Relaxed crystal structures

KGd2CuS4 (Cmcm), relaxed in r2SCAN+rVV10:
{"group": "Cmcm", "cell": {"a": 3.967, "b": 13.498, "c": 13.699}, "sites": [["K", "4c", 0, 0.1079, 0.25], ["Gd", "8f", 0, 0.3654, 0.0625], ["Cu", "4c", 0, 0.8369, 0.25], ["S", "4a", 0, 0, 0], ["S", "4c", 0, 0.4306, 0.25], ["S", "8f", 0, 0.2641, 0.6134]]}

KBi2CuS4 (Cmcm), relaxed in r2SCAN+rVV10:
{"group": "Cmcm", "cell": {"a": 4.006, "b": 13.645, "c": 14.072}, "sites": [["K", "4c", 0, 0.1074, 0.25], ["Bi", "8f", 0, 0.3649, 0.0602], ["Cu", "4c", 0, 0.846, 0.25], ["S", "4a", 0, 0, 0], ["S", "4c", 0, 0.4287, 0.25], ["S", "8f", 0, 0.2648, 0.6156]]}

LiBi2CuS4 (Cmcm), relaxed in r2SCAN+rVV10:
{"group": "Cmcm", "cell": {"a": 3.924, "b": 12.904, "c": 13.906}, "sites": [["Li", "4c", 0, 0.0907, 0.25], ["Bi", "8f", 0, 0.3626, 0.0648], ["Cu", "4c", 0, 0.8497, 0.25], ["S", "4a", 0, 0, 0], ["S", "4c", 0, 0.4524, 0.25], ["S", "8f", 0, 0.2766, 0.6245]]}

KCuSb2Se4 (Cmcm), relaxed in r2SCAN+rVV10:
{"group": "Cmcm", "cell": {"a": 4.105, "b": 13.798, "c": 14.578}, "sites": [["K", "4c", 0, 0.1092, 0.25], ["Sb", "8f", 0, 0.3654, 0.0608], ["Cu", "4c", 0, 0.8431, 0.25], ["Se", "4a", 0, 0, 0], ["Se", "4c", 0, 0.4294, 0.25], ["Se", "8f", 0, 0.2665, 0.6118]]}

RbCuSb2Se4 (Cmcm), relaxed in r2SCAN+rVV10:
{"group": "Cmcm", "cell": {"a": 4.135, "b": 13.98, "c": 14.73}, "sites": [["Rb", "4c", 0, 0.1066, 0.25], ["Sb", "8f", 0, 0.3656, 0.0589], ["Cu", "4c", 0, 0.8387, 0.25], ["Se", "4a", 0, 0, 0], ["Se", "4c", 0, 0.4195, 0.25], ["Se", "8f", 0, 0.2636, 0.6086]]}

RbCuSb2Se3S (Cmcm), relaxed in r2SCAN+rVV10:
{"group": "Cmcm", "cell": {"a": 4.069, "b": 13.931, "c": 14.576}, "sites": [["Rb", "4c", 0, 0.0959, 0.25], ["Sb", "8f", 0, 0.3642, 0.0615], ["Cu", "4c", 0, 0.8438, 0.25], ["Se", "4a", 0, 0, 0], ["S", "4c", 0, 0.4115, 0.25], ["Se", "8f", 0, 0.2673, 0.6096]]}

RbCuSb2Se2S2 (Cmcm), relaxed in r2SCAN+rVV10:
{"group": "Cmcm", "cell": {"a": 4.071, "b": 13.901, "c": 14.165}, "sites": [["Rb", "4c", 0, 0.1118, 0.25], ["Sb", "8f", 0, 0.3619, 0.0573], ["Cu", "4c", 0, 0.8322, 0.25], ["Se", "4a", 0, 0, 0], ["Se", "4c", 0, 0.4216, 0.25], ["S", "8f", 0, 0.2586, 0.6084]]}

KCuSb2TeSe3 (Cmcm), relaxed in r2SCAN+rVV10:
{"group": "Cmcm", "cell": {"a": 4.181, "b": 14.032, "c": 14.825}, "sites": [["K", "4c", 0, 0.1314, 0.25], ["Sb", "8f", 0, 0.3678, 0.0568], ["Cu", "4c", 0, 0.8399, 0.25], ["Se", "4a", 0, 0, 0], ["Te", "4c", 0, 0.4417, 0.25], ["Se", "8f", 0, 0.2591, 0.6101]]}

RbBi2CuTeSe3 (Cmcm), relaxed in r2SCAN+rVV10:
{"group": "Cmcm", "cell": {"a": 4.268, "b": 14.576, "c": 15.024}, "sites": [["Rb", "4c", 0, 0.128, 0.25], ["Bi", "8f", 0, 0.367, 0.0552], ["Cu", "4c", 0, 0.8417, 0.25], ["Se", "4a", 0, 0, 0], ["Te", "4c", 0, 0.4369, 0.25], ["Se", "8f", 0, 0.2561, 0.6111]]}

RbBi2CuTe4 (Cmcm), relaxed in r2SCAN+rVV10:
{"group": "Cmcm", "cell": {"a": 4.453, "b": 15.191, "c": 15.868}, "sites": [["Rb", "4c", 0, 0.1073, 0.25], ["Bi", "8f", 0, 0.3639, 0.0599], ["Cu", "4c", 0, 0.8423, 0.25], ["Te", "4a", 0, 0, 0], ["Te", "4c", 0, 0.4257, 0.25], ["Te", "8f", 0, 0.2652, 0.6132]]}

RbBi2CuTe2Se2 (Cmcm), relaxed in r2SCAN+rVV10:
{"group": "Cmcm", "cell": {"a": 4.34, "b": 14.97, "c": 15.049}, "sites": [["Rb", "4c", 0, 0.1213, 0.25], ["Bi", "8f", 0, 0.3584, 0.0589], ["Cu", "4c", 0, 0.8397, 0.25], ["Te", "4a", 0, 0, 0], ["Te", "4c", 0, 0.432, 0.25], ["Se", "8f", 0, 0.2596, 0.6133]]}

RbBi2CuSe3S (Cmcm), relaxed in r2SCAN+rVV10:
{"group": "Cmcm", "cell": {"a": 4.142, "b": 14.093, "c": 14.822}, "sites": [["Rb", "4c", 0, 0.1115, 0.25], ["Bi", "8f", 0, 0.3699, 0.0576], ["Cu", "4c", 0, 0.8447, 0.25], ["S", "4a", 0, 0, 0], ["Se", "4c", 0, 0.4271, 0.25], ["Se", "8f", 0, 0.2619, 0.6115]]}

RbCuSb2Te4 (Cmcm), relaxed in r2SCAN+rVV10:
{"group": "Cmcm", "cell": {"a": 4.403, "b": 14.768, "c": 15.856}, "sites": [["Rb", "4c", 0, 0.1064, 0.25], ["Sb", "8f", 0, 0.3646, 0.0591], ["Cu", "4c", 0, 0.8348, 0.25], ["Te", "4a", 0, 0, 0], ["Te", "4c", 0, 0.4189, 0.25], ["Te", "8f", 0, 0.2659, 0.6088]]}

RbCuSb2Te4 (Cmcm), relaxed in r2SCAN:
{"group": "Cmcm", "cell": {"a": 4.431, "b": 14.903, "c": 16.028}, "sites": [["Rb", "4c", 0, 0.1049, 0.25], ["Sb", "8f", 0, 0.3647, 0.058], ["Cu", "4c", 0, 0.8336, 0.25], ["Te", "4a", 0, 0, 0], ["Te", "4c", 0, 0.4154, 0.25], ["Te", "8f", 0, 0.2643, 0.6077]]}

RbCuSb2Te4 (R3m), relaxed in r2SCAN+rVV10:
{"group": "R3m", "cell": {"a": 4.385, "c": 46.673}, "sites": [["Rb", "3a", 0, 0, 0], ["Sb", "3a", 0, 0, 0.4271], ["Sb", "3a", 0, 0, 0.5749], ["Cu", "3a", 0, 0, 0.8181], ["Te", "3a", 0, 0, 0.7246], ["Te", "3a", 0, 0, 0.1346], ["Te", "3a", 0, 0, 0.8722], ["Te", "3a", 0, 0, 0.28]]}

RbCuSb2Te4 (P2/m), relaxed in r2SCAN+rVV10:
{"group": "P2/m", "cell": {"a": 7.689, "b": 4.373, "c": 15.914, "beta": 101.16}, "sites": [["Rb", "1g", 0.5, 0, 0.5], ["Rb", "1f", 0, 0.5, 0.5], ["Cu", "2m", 0.3553, 0, 0.9463], ["Sb", "2m", 0.0376, 0, 0.2362], ["Sb", "2n", 0.5488, 0.5, 0.2124], ["Te", "2m", 0.3422, 0, 0.1077], ["Te", "2n", 0.8315, 0.5, 0.1078], ["Te", "2m", 0.7625, 0, 0.3353], ["Te", "2n", 0.2617, 0.5, 0.3349]]}

RbCuSb2Te4 (P21/m), relaxed in r2SCAN+rVV10:
{"group": "P2_1/m", "cell": {"a": 7.679, "b": 4.346, "c": 15.825, "beta": 97.64}, "sites": [["Rb", "2e", 0.2433, 0.75, 0.498], ["Cu", "2e", 0.047, 0.75, 0.9505], ["Sb", "2e", 0.8235, 0.75, 0.2124], ["Sb", "2e", 0.3333, 0.25, 0.2375], ["Te", "2e", 0.1285, 0.75, 0.1131], ["Te", "2e", 0.6415, 0.25, 0.1047], ["Te", "2e", 0.533, 0.75, 0.3372], ["Te", "2e", 0.0341, 0.25, 0.3339]]}
